Relaxed structures: P63mc ZnS(0001)A on P41212 TeO2(110)

8 cells of ZnS(0001)A on 2 of TeO2(110), with [11-20] along [001]; the film is strained by +2.7% and +0.1% in the plane and −0.8% along its normal. The learned potential PET-MAD placed the film on the substrate, for up to three pairs of terminations. DFT then relaxed up to 6 Å on each side of the interface, with the rest of the substrate held and the rest of the film rigid, and the same atoms of each slab alone.

The strained slab of P63mc ZnS(0001)A alone (64 S and 64 Zn atoms), relaxed in r2SCAN+rVV10:
128
Lattice="0 7.6001 0 -13.5083 0 0 0 0 38.4" pbc="T T F"
S -9.872 3.277 7.212
S -3.118 3.274 7.212
Zn -10.88 1.704 8.67
Zn -4.128 1.702 8.67
Zn -8.045 3.274 8.749
Zn -1.291 3.272 8.75
Zn -10.884 4.845 8.675
Zn -4.129 4.842 8.674
S -11.941 7.071 9.272
Zn -7.433 7.073 9.348
S -5.188 7.071 9.271
Zn -0.678 7.072 9.348
S -12.451 3.271 9.477
S -5.697 3.271 9.478
S -8.76 1.268 9.674
S -2.004 1.267 9.674
S -8.758 5.278 9.675
S -2.004 5.277 9.674
Zn -12.076 7.072 11.7
Zn -5.323 7.072 11.7
Zn -12.234 3.271 11.795
Zn -5.481 3.273 11.795
Zn -8.762 1.374 11.972
Zn -2.008 1.375 11.972
Zn -8.76 5.171 11.972
Zn -2.008 5.172 11.972
S -13.261 1.329 12.597
S -6.507 1.331 12.597
S -9.97 3.274 12.596
S -3.216 3.274 12.596
S -13.262 5.215 12.596
S -6.507 5.216 12.597
S -9.935 7.072 12.639
S -3.183 7.074 12.639
Zn -13.277 1.373 14.94
Zn -6.523 1.373 14.94
Zn -9.9 3.273 14.94
Zn -3.146 3.273 14.94
Zn -13.277 5.173 14.94
Zn -6.523 5.173 14.94
Zn -9.9 7.073 14.94
Zn -3.146 7.073 14.94
S -8.754 1.373 15.69
S -2 1.373 15.69
S -12.131 3.273 15.69
S -5.377 3.273 15.69
S -8.754 5.173 15.69
S -2 5.173 15.69
S -12.131 7.074 15.69
S -5.377 7.074 15.69
Zn -8.752 1.378 18.019
Zn -1.998 1.378 18.019
Zn -12.13 3.278 18.019
Zn -5.375 3.278 18.019
Zn -8.752 5.178 18.019
Zn -1.998 5.178 18.019
Zn -12.13 7.078 18.019
Zn -5.375 7.078 18.019
S -10.982 1.378 18.765
S -4.228 1.378 18.765
S -7.605 3.279 18.765
S -0.851 3.279 18.765
S -10.982 5.178 18.765
S -4.228 5.178 18.765
S -7.605 7.079 18.765
S -0.851 7.079 18.765
Zn -10.995 1.377 21.101
Zn -4.241 1.377 21.101
Zn -7.618 3.277 21.101
Zn -0.864 3.277 21.101
Zn -10.995 5.177 21.101
Zn -4.241 5.177 21.101
Zn -7.618 7.077 21.101
Zn -0.864 7.077 21.101
S -8.763 1.377 21.851
S -2.009 1.377 21.851
S -12.14 3.277 21.851
S -5.386 3.277 21.851
S -8.763 5.177 21.851
S -2.009 5.177 21.851
S -12.14 7.077 21.851
S -5.386 7.077 21.851
Zn -8.765 1.371 24.179
Zn -2.01 1.371 24.179
Zn -12.142 3.271 24.179
Zn -5.388 3.271 24.179
Zn -8.765 5.171 24.179
Zn -2.01 5.171 24.179
Zn -12.142 7.071 24.179
Zn -5.388 7.071 24.179
S -13.289 1.371 24.926
S -6.535 1.371 24.926
S -9.912 3.271 24.926
S -3.158 3.271 24.926
S -13.289 5.171 24.926
S -6.535 5.171 24.926
S -9.912 7.071 24.926
S -3.158 7.071 24.926
Zn -9.889 3.275 27.246
Zn -3.135 7.075 27.246
Zn -13.259 1.358 27.264
Zn -6.503 1.394 27.265
Zn -3.161 3.276 27.262
Zn -13.258 5.194 27.265
Zn -6.505 5.158 27.264
Zn -9.915 7.076 27.262
S -8.737 1.359 28.014
S -1.982 1.393 28.015
S -12.135 3.276 28.017
S -5.367 3.277 27.991
S -8.737 5.193 28.015
S -1.983 5.159 28.014
S -12.122 7.077 27.991
S -5.381 7.076 28.017
Zn -2.208 0.992 30.283
Zn -8.963 1.771 30.282
Zn -11.619 3.284 30.269
Zn -5.354 3.285 30.339
Zn -8.962 4.792 30.283
Zn -2.208 5.571 30.282
Zn -12.108 7.085 30.339
Zn -4.865 7.084 30.269
S -10.975 1.346 31.188
S -4.219 1.424 31.185
S -7.556 3.282 31.173
S -4.221 5.146 31.188
S -10.973 5.224 31.185
S -0.802 7.082 31.173

The interface (96 O, 64 S, 48 Te and 64 Zn atoms), relaxed in r2SCAN+rVV10:
272
Lattice="0 7.6001 0 -13.5083 0 0 0 0 60.48" pbc="T T F"
O -8.369 2.938 7.207
O -1.615 2.938 7.207
Te -9.871 2.231 7.903
Te -3.117 2.231 7.903
Te -7.262 7.58 8.012
Te -0.508 7.58 8.012
O -9.163 0.399 8.209
O -2.409 0.399 8.209
O -13.187 1.213 9.13
O -6.433 1.213 9.13
O -7.305 6.059 9.079
O -0.55 6.059 9.079
O -9.71 2.478 9.812
O -2.956 2.478 9.812
O -10.588 5.314 9.916
O -3.834 5.314 9.916
O -12.237 3.252 10.685
O -5.483 3.252 10.685
O -8.152 4.215 10.937
O -1.398 4.215 10.937
Te -10.238 3.938 11.063
Te -3.483 3.938 11.063
Te -13.419 1.886 11.203
Te -6.665 1.886 11.203
Te -6.966 5.653 11.16
Te -0.212 5.653 11.16
Te -10.203 7.555 11.333
Te -3.449 7.555 11.333
O -12.25 0.441 11.633
O -5.496 0.441 11.633
O -8.158 7.076 11.562
O -1.403 7.076 11.562
O -9.763 1.356 12.552
O -3.009 1.356 12.552
O -10.59 6.146 12.55
O -3.836 6.146 12.55
O -13.097 2.395 13.217
O -6.343 2.395 13.217
O -7.132 5.246 13.26
O -0.378 5.246 13.26
O -8.795 3.311 14.174
O -2.041 3.311 14.174
O -11.467 4.289 14.174
O -4.713 4.289 14.174
Te -6.754 3.8 14.427
Te 0 3.8 14.427
Te -9.977 1.9 14.581
Te -3.223 1.9 14.581
Te -10.286 5.7 14.581
Te -3.531 5.7 14.581
Te -6.754 0 14.736
Te 0 0 14.736
O -8.795 0.489 14.989
O -2.041 0.489 14.989
O -11.467 7.111 14.989
O -4.713 7.111 14.989
O -13.101 1.411 15.917
O -6.347 1.411 15.917
O -7.161 6.189 15.917
O -0.407 6.189 15.917
O -9.724 2.389 16.623
O -2.97 2.389 16.623
O -10.539 5.211 16.623
O -3.784 5.211 16.623
O -12.172 3.311 17.551
O -5.418 3.311 17.551
O -8.09 4.289 17.551
O -1.336 4.289 17.551
Te -10.131 3.8 17.804
Te -3.377 3.8 17.804
Te -13.354 1.9 17.958
Te -6.6 1.9 17.958
Te -6.909 5.7 17.958
Te -0.154 5.7 17.958
Te -10.131 0 18.113
Te -3.377 0 18.113
O -12.172 0.489 18.366
O -5.418 0.489 18.366
O -8.09 7.111 18.366
O -1.336 7.111 18.366
O -9.724 1.411 19.294
O -2.97 1.411 19.294
O -10.539 6.189 19.294
O -3.784 6.189 19.294
O -13.101 2.389 20
O -6.347 2.389 20
O -7.161 5.211 20
O -0.407 5.211 20
O -8.795 3.311 20.928
O -2.041 3.311 20.928
O -11.467 4.289 20.928
O -4.713 4.289 20.928
Te -6.754 3.8 21.181
Te 0 3.8 21.181
Te -9.977 1.9 21.335
Te -3.223 1.9 21.335
Te -10.286 5.7 21.335
Te -3.531 5.7 21.335
Te -6.754 0 21.49
Te 0 0 21.49
O -8.795 0.489 21.743
O -2.041 0.489 21.743
O -11.467 7.111 21.743
O -4.713 7.111 21.743
O -13.14 1.49 22.586
O -6.386 1.49 22.585
O -7.189 6.25 22.743
O -0.434 6.251 22.744
O -9.587 2.375 23.404
O -2.831 2.375 23.403
O -10.377 5.22 23.413
O -3.625 5.218 23.412
O -12.049 3.314 24.129
O -5.295 3.312 24.132
O -7.965 4.245 24.499
O -1.21 4.247 24.5
Te -10.035 3.778 24.59
Te -3.28 3.777 24.59
Te -13.182 1.895 24.663
Te -6.429 1.892 24.664
O -11.963 0.461 24.762
O -5.21 0.458 24.76
Te -6.757 5.697 24.754
Te -0.003 5.698 24.755
Te -9.921 0.167 24.888
Te -3.167 0.168 24.887
O -7.928 7.007 25.399
O -1.173 7.01 25.398
O -2.808 1.537 26.048
O -9.56 1.532 26.054
O -10.517 6.623 26.404
O -3.761 6.626 26.405
O -12.522 2.297 26.572
O -5.773 2.289 26.574
O -13.256 5.114 26.802
O -6.495 5.111 26.8
Te -12.761 3.645 27.842
Te -6.006 3.641 27.841
Te -9.841 7.18 28.114
Te -3.085 7.177 28.116
S -8.167 3.075 28.568
S -1.412 3.07 28.568
O -11.025 0.849 28.83
O -4.269 0.847 28.831
O -10.661 5.669 28.875
O -3.906 5.666 28.876
Zn -10.914 1.348 30.665
Zn -4.159 1.348 30.666
Zn -10.822 5.25 30.712
Zn -4.069 5.249 30.714
Zn -7.699 3.275 30.757
Zn -0.944 3.274 30.757
Zn -7.49 7.094 31.348
Zn -0.735 7.094 31.348
S -13.121 5.135 31.491
S -6.367 5.135 31.491
S -13.128 1.444 31.552
S -6.374 1.445 31.551
S -9.898 3.278 31.555
S -3.143 3.277 31.555
S -9.743 7.123 31.662
S -2.989 7.122 31.662
Zn -13.161 1.416 33.892
Zn -6.407 1.416 33.892
Zn -9.83 3.285 33.869
Zn -3.076 3.284 33.869
Zn -13.16 5.152 33.855
Zn -6.406 5.152 33.855
Zn -9.802 7.094 33.976
Zn -3.048 7.094 33.976
S -7.59 3.291 34.641
S -0.836 3.291 34.641
S -7.54 7.08 34.644
S -0.785 7.08 34.644
S -10.951 1.395 34.675
S -4.197 1.395 34.675
S -10.953 5.183 34.662
S -4.199 5.183 34.662
Zn -10.963 1.387 36.983
Zn -4.208 1.387 36.983
Zn -7.585 3.287 36.983
Zn -0.831 3.287 36.983
Zn -10.963 5.187 36.983
Zn -4.208 5.187 36.983
Zn -7.585 7.087 36.983
Zn -0.831 7.087 36.983
S -8.733 1.388 37.729
S -1.979 1.388 37.729
S -12.11 3.288 37.729
S -5.356 3.288 37.729
S -8.733 5.188 37.729
S -1.979 5.188 37.729
S -12.11 7.088 37.729
S -5.356 7.088 37.729
Zn -8.72 1.387 40.065
Zn -1.966 1.387 40.065
Zn -12.097 3.287 40.065
Zn -5.343 3.287 40.065
Zn -8.72 5.187 40.065
Zn -1.966 5.187 40.065
Zn -12.097 7.087 40.065
Zn -5.343 7.087 40.065
S -10.952 1.387 40.816
S -4.197 1.387 40.816
S -7.575 3.287 40.816
S -0.82 3.287 40.816
S -10.952 5.187 40.816
S -4.197 5.187 40.816
S -7.575 7.087 40.816
S -0.82 7.087 40.816
Zn -10.95 1.381 43.143
Zn -4.196 1.381 43.143
Zn -7.573 3.281 43.143
Zn -0.819 3.281 43.143
Zn -10.95 5.181 43.143
Zn -4.196 5.181 43.143
Zn -7.573 7.081 43.143
Zn -0.819 7.081 43.143
S -13.18 1.381 43.89
S -6.426 1.381 43.89
S -9.803 3.281 43.89
S -3.049 3.281 43.89
S -13.18 5.181 43.89
S -6.426 5.181 43.89
S -9.803 7.081 43.89
S -3.049 7.081 43.89
Zn -13.192 1.382 46.225
Zn -6.438 1.382 46.225
Zn -9.815 3.282 46.225
Zn -3.061 3.282 46.225
Zn -13.192 5.182 46.225
Zn -6.438 5.182 46.225
Zn -9.815 7.082 46.225
Zn -3.061 7.082 46.225
S -10.961 1.383 46.976
S -4.207 1.383 46.976
S -7.584 3.283 46.976
S -0.83 3.283 46.976
S -10.961 5.183 46.976
S -4.207 5.183 46.976
S -7.584 7.083 46.976
S -0.83 7.083 46.976
Zn -10.987 1.406 49.303
Zn -4.231 1.376 49.304
Zn -7.6 3.291 49.321
Zn -0.831 3.29 49.306
Zn -10.985 5.176 49.304
Zn -4.233 5.206 49.303
Zn -7.585 7.09 49.306
Zn -0.846 7.091 49.321
S -12.126 3.292 50.024
S -5.372 7.092 50.024
S -8.749 1.393 50.06
S -1.994 1.389 50.062
S -5.371 3.291 50.065
S -8.748 5.189 50.062
S -1.994 5.193 50.06
S -12.125 7.091 50.065
Zn -8.96 1.01 52.339
Zn -2.204 1.78 52.339
Zn -4.864 3.296 52.326
Zn -2.206 4.81 52.339
Zn -8.958 5.58 52.339
Zn -11.619 7.096 52.326
Zn -12.104 3.296 52.383
Zn -5.35 7.096 52.383
S -10.973 1.434 53.243
S -4.218 1.357 53.243
S -0.798 3.295 53.227
S -10.972 5.157 53.243
S -4.219 5.234 53.243
S -7.552 7.095 53.227

The strained slab of P63mc ZnS(0001)A alone (64 S and 64 Zn atoms), relaxed in r2SCAN+rVV10:
128
Lattice="0 7.6001 0 -13.5083 0 0 0 0 38.4" pbc="T T F"
S -8.673 1.37 7.183
S -1.918 1.369 7.184
Zn -7.67 2.938 8.648
Zn -0.917 2.937 8.648
Zn -7.671 7.402 8.647
Zn -0.916 7.4 8.648
Zn -10.497 1.369 8.717
Zn -3.742 1.368 8.718
S -13.385 5.169 9.24
S -6.632 5.168 9.24
Zn -11.137 5.169 9.349
Zn -4.384 5.168 9.35
S -12.856 1.369 9.476
S -6.101 1.369 9.477
S -9.805 3.372 9.663
S -3.052 3.372 9.663
S -9.805 6.965 9.661
S -3.051 6.964 9.661
Zn -13.307 5.169 11.685
Zn -6.553 5.168 11.685
Zn -13.121 1.369 11.788
Zn -6.367 1.368 11.788
Zn -9.811 3.282 11.964
Zn -3.057 3.281 11.964
Zn -9.811 7.054 11.963
Zn -3.057 7.054 11.963
S -7.555 3.254 12.587
S -0.801 3.255 12.587
S -11.048 5.168 12.609
S -4.293 5.168 12.609
S -7.555 7.081 12.587
S -0.801 7.082 12.587
S -10.939 1.368 12.651
S -4.185 1.367 12.651
Zn -10.971 1.369 14.936
Zn -4.217 1.369 14.936
Zn -7.594 3.269 14.936
Zn -0.84 3.269 14.936
Zn -10.971 5.169 14.936
Zn -4.217 5.169 14.936
Zn -7.594 7.069 14.936
Zn -0.84 7.069 14.936
S -8.741 1.369 15.683
S -1.987 1.369 15.683
S -12.118 3.269 15.683
S -5.364 3.269 15.683
S -8.741 5.17 15.683
S -1.987 5.17 15.683
S -12.118 7.069 15.683
S -5.364 7.069 15.683
Zn -8.728 1.368 18.018
Zn -1.974 1.368 18.018
Zn -12.105 3.268 18.018
Zn -5.351 3.268 18.018
Zn -8.728 5.168 18.018
Zn -1.974 5.168 18.018
Zn -12.105 7.069 18.018
Zn -5.351 7.069 18.018
S -10.96 1.368 18.769
S -4.206 1.368 18.769
S -7.583 3.268 18.769
S -0.829 3.268 18.769
S -10.96 5.168 18.769
S -4.206 5.168 18.769
S -7.583 7.068 18.769
S -0.829 7.068 18.769
Zn -10.959 1.362 21.097
Zn -4.205 1.362 21.097
Zn -7.582 3.262 21.097
Zn -0.828 3.262 21.097
Zn -10.959 5.162 21.097
Zn -4.205 5.162 21.097
Zn -7.582 7.062 21.097
Zn -0.828 7.062 21.097
S -13.188 1.362 21.843
S -6.434 1.362 21.843
S -9.812 3.262 21.843
S -3.057 3.262 21.843
S -13.188 5.162 21.843
S -6.434 5.162 21.843
S -9.812 7.062 21.843
S -3.057 7.062 21.843
Zn -13.201 1.364 24.179
Zn -6.447 1.364 24.179
Zn -9.824 3.264 24.179
Zn -3.07 3.264 24.179
Zn -13.201 5.164 24.179
Zn -6.447 5.164 24.179
Zn -9.824 7.064 24.179
Zn -3.07 7.064 24.179
S -10.969 1.365 24.93
S -4.215 1.365 24.93
S -7.592 3.265 24.93
S -0.838 3.265 24.93
S -10.969 5.165 24.93
S -4.215 5.165 24.93
S -7.592 7.065 24.93
S -0.838 7.065 24.93
Zn -10.995 1.387 27.257
Zn -4.24 1.357 27.258
Zn -7.608 3.273 27.274
Zn -0.839 3.272 27.26
Zn -10.994 5.157 27.258
Zn -4.241 5.188 27.257
Zn -7.593 7.072 27.26
Zn -0.854 7.073 27.274
S -8.757 1.375 28.014
S -2.002 1.371 28.015
S -12.134 3.273 27.978
S -5.379 3.273 28.018
S -8.756 5.17 28.015
S -2.003 5.175 28.014
S -12.133 7.073 28.018
S -5.38 7.073 27.978
Zn -8.969 0.991 30.293
Zn -2.212 1.761 30.293
Zn -12.113 3.278 30.336
Zn -4.873 3.278 30.279
Zn -2.214 4.791 30.293
Zn -8.966 5.561 30.293
Zn -11.627 7.078 30.279
Zn -5.358 7.078 30.336
S -4.226 1.338 31.196
S -10.982 1.416 31.197
S -0.806 3.277 31.18
S -10.98 5.138 31.196
S -4.228 5.216 31.197
S -7.56 7.077 31.18

The interface (96 O, 64 S, 48 Te and 64 Zn atoms), relaxed in r2SCAN+rVV10:
272
Lattice="0 7.6001 0 -13.5083 0 0 0 0 60.48" pbc="T T F"
O -8.707 0.999 7.411
O -1.953 0.999 7.411
Te -13.436 0.448 7.874
Te -6.682 0.448 7.874
Te -10.224 1.982 7.879
Te -3.47 1.982 7.879
O -11.292 0.449 8.143
O -4.538 0.449 8.143
O -13.38 1.951 8.987
O -6.626 1.951 8.987
O -7.098 6.646 9.012
O -0.343 6.646 9.012
O -9.777 2.397 9.69
O -3.023 2.397 9.69
O -10.597 5.324 9.753
O -3.843 5.324 9.753
O -8.072 4.394 10.498
O -1.318 4.394 10.498
O -12.178 3.455 10.84
O -5.424 3.455 10.84
Te -10.144 4.003 10.916
Te -3.39 4.003 10.916
Te -6.894 5.776 11.009
Te -0.14 5.776 11.009
Te -13.394 2.041 11.114
Te -6.64 2.041 11.114
Te -10.146 7.571 11.204
Te -3.392 7.571 11.204
O -12.237 0.549 11.283
O -5.483 0.549 11.283
O -8.149 7.1 11.565
O -1.395 7.1 11.565
O -9.803 1.386 12.429
O -3.049 1.386 12.429
O -10.64 6.176 12.413
O -3.886 6.176 12.413
O -7.152 5.154 13.048
O -0.398 5.154 13.048
O -13.082 2.323 13.189
O -6.328 2.323 13.189
O -8.795 3.311 14.055
O -2.041 3.311 14.055
O -11.467 4.289 14.055
O -4.713 4.289 14.055
Te -6.754 3.8 14.308
Te 0 3.8 14.308
Te -9.977 1.9 14.462
Te -3.223 1.9 14.462
Te -10.286 5.7 14.462
Te -3.531 5.7 14.462
Te -6.754 0 14.616
Te 0 0 14.616
O -8.795 0.489 14.869
O -2.041 0.489 14.869
O -11.467 7.111 14.869
O -4.713 7.111 14.869
O -13.101 1.411 15.798
O -6.347 1.411 15.798
O -7.161 6.189 15.798
O -0.407 6.189 15.798
O -9.724 2.389 16.503
O -2.97 2.389 16.503
O -10.539 5.211 16.503
O -3.784 5.211 16.503
O -12.172 3.311 17.432
O -5.418 3.311 17.432
O -8.09 4.289 17.432
O -1.336 4.289 17.432
Te -10.131 3.8 17.685
Te -3.377 3.8 17.685
Te -13.354 1.9 17.839
Te -6.6 1.9 17.839
Te -6.909 5.7 17.839
Te -0.154 5.7 17.839
Te -10.131 0 17.993
Te -3.377 0 17.993
O -12.172 0.489 18.246
O -5.418 0.489 18.246
O -8.09 7.111 18.246
O -1.336 7.111 18.246
O -9.724 1.411 19.175
O -2.97 1.411 19.175
O -10.539 6.189 19.175
O -3.784 6.189 19.175
O -13.101 2.389 19.88
O -6.347 2.389 19.88
O -7.161 5.211 19.88
O -0.407 5.211 19.88
O -8.795 3.311 20.809
O -2.041 3.311 20.809
O -11.467 4.289 20.809
O -4.713 4.289 20.809
Te -6.754 3.8 21.062
Te 0 3.8 21.062
Te -9.977 1.9 21.216
Te -3.223 1.9 21.216
Te -10.286 5.7 21.216
Te -3.531 5.7 21.216
Te -6.754 0 21.37
Te 0 0 21.37
O -8.795 0.489 21.623
O -2.041 0.489 21.623
O -11.467 7.111 21.623
O -4.713 7.111 21.623
O -7.216 6.142 22.473
O -0.414 6.136 22.495
O -13.105 1.366 22.6
O -6.368 1.387 22.596
O -2.947 2.315 23.297
O -9.659 2.394 23.273
O -10.516 5.154 23.273
O -3.738 5.207 23.285
O -1.318 4.21 24.043
O -5.343 3.323 24.093
O -12.133 3.223 24.359
O -8.004 4.35 24.384
Te -10.104 3.763 24.503
Te -3.329 3.772 24.451
Te -0.16 5.632 24.529
Te -6.83 5.825 24.507
Te -6.557 1.965 24.608
Te -3.319 0.098 24.658
Te -13.351 1.808 24.728
Te -10.046 0.155 24.855
O -1.349 7.045 24.911
O -8.005 7.256 24.885
O -5.39 0.555 25.026
O -12.154 0.404 25.097
O -9.693 1.64 25.873
O -2.971 1.344 25.964
O -3.767 6.367 26.074
O -0.515 5.01 26.482
O -10.186 6.593 26.452
O -6.137 2.712 26.635
O -6.697 5.626 26.585
O -13.26 2.261 26.749
O -8.649 3.97 27.44
Te -6.709 4.134 27.675
Te -3.928 7.348 27.739
Te -13.399 3.825 27.778
Te -10.623 7.503 28.13
S -1.679 7.239 28.363
S -9.213 2.886 28.624
O -1.535 3.502 28.607
O -4.667 5.805 28.63
O -11.655 6.029 28.752
Zn -8.806 7.444 30.246
Zn -1.883 3.75 30.438
Zn -5.083 5.709 30.497
Zn -11.866 5.665 30.606
Zn -1.89 7.48 30.572
Zn -8.708 3.67 30.657
Zn -5.29 1.847 31.106
Zn -12.012 1.857 31.181
S -6.492 7.512 31.183
S -3.017 1.828 31.321
S -6.386 3.828 31.314
S -9.772 1.691 31.45
S -13.123 3.816 31.36
S -9.694 5.596 31.44
S -2.959 5.572 31.43
S -13.166 7.517 31.401
Zn -6.402 7.496 33.585
Zn -2.983 1.818 33.669
Zn -13.127 3.769 33.706
Zn -6.363 3.758 33.673
Zn -9.731 5.611 33.733
Zn -2.987 5.591 33.722
Zn -13.148 7.511 33.724
Zn -9.733 1.776 33.772
S -5.241 1.808 34.402
S -5.231 5.644 34.443
S -11.99 1.834 34.458
S -8.588 3.698 34.461
S -1.839 3.699 34.468
S -11.966 5.636 34.473
S -8.574 7.495 34.476
S -1.864 7.516 34.465
Zn -11.964 1.812 36.785
Zn -5.21 1.812 36.785
Zn -8.587 3.712 36.785
Zn -1.833 3.712 36.785
Zn -11.964 5.612 36.785
Zn -5.21 5.612 36.785
Zn -8.587 7.512 36.785
Zn -1.833 7.512 36.785
S -7.44 1.812 37.532
S -0.686 1.812 37.532
S -10.817 3.712 37.532
S -4.063 3.712 37.532
S -7.44 5.613 37.532
S -0.686 5.613 37.532
S -10.817 7.513 37.532
S -4.063 7.513 37.532
Zn -7.453 1.811 39.867
Zn -0.699 1.811 39.867
Zn -10.83 3.712 39.867
Zn -4.076 3.712 39.867
Zn -7.453 5.612 39.867
Zn -0.699 5.612 39.867
Zn -10.83 7.511 39.867
Zn -4.076 7.511 39.867
S -11.975 1.811 40.618
S -5.221 1.811 40.618
S -8.598 3.711 40.618
S -1.844 3.711 40.618
S -11.975 5.611 40.618
S -5.221 5.611 40.618
S -8.598 7.511 40.618
S -1.844 7.511 40.618
Zn -11.977 1.805 42.945
Zn -5.223 1.805 42.945
Zn -8.6 3.705 42.945
Zn -1.845 3.705 42.945
Zn -11.977 5.605 42.945
Zn -5.223 5.605 42.945
Zn -8.6 7.505 42.945
Zn -1.845 7.505 42.945
S -9.747 1.805 43.692
S -2.993 1.805 43.692
S -13.124 3.705 43.692
S -6.37 3.705 43.692
S -9.747 5.606 43.692
S -2.993 5.606 43.692
S -13.124 7.505 43.692
S -6.37 7.505 43.692
Zn -9.735 1.807 46.028
Zn -2.981 1.807 46.028
Zn -13.112 3.707 46.028
Zn -6.357 3.707 46.028
Zn -9.735 5.607 46.028
Zn -2.981 5.607 46.028
Zn -13.112 7.507 46.028
Zn -6.357 7.507 46.028
S -11.966 1.808 46.779
S -5.212 1.808 46.779
S -8.589 3.708 46.779
S -1.835 3.708 46.779
S -11.966 5.608 46.779
S -5.212 5.608 46.779
S -8.589 7.508 46.779
S -1.835 7.508 46.779
Zn -11.942 1.8 49.106
Zn -5.186 1.83 49.105
Zn -8.573 3.716 49.123
Zn -1.833 3.715 49.108
Zn -11.94 5.63 49.105
Zn -5.187 5.601 49.106
Zn -8.588 7.515 49.108
Zn -1.819 7.516 49.123
S -4.047 3.716 49.826
S -10.801 7.516 49.826
S -7.424 1.818 49.863
S -0.671 1.813 49.864
S -10.802 3.716 49.867
S -7.425 5.614 49.864
S -0.67 5.618 49.863
S -4.048 7.516 49.867
Zn -7.213 1.434 52.142
Zn -0.461 2.204 52.142
Zn -11.308 3.721 52.128
Zn -0.459 5.234 52.142
Zn -7.215 6.004 52.142
Zn -4.554 7.521 52.128
Zn -4.069 3.721 52.185
Zn -10.823 7.521 52.185
S -11.955 1.781 53.045
S -5.199 1.859 53.045
S -1.867 3.72 53.029
S -5.201 5.581 53.045
S -11.954 5.659 53.045
S -8.621 7.52 53.029
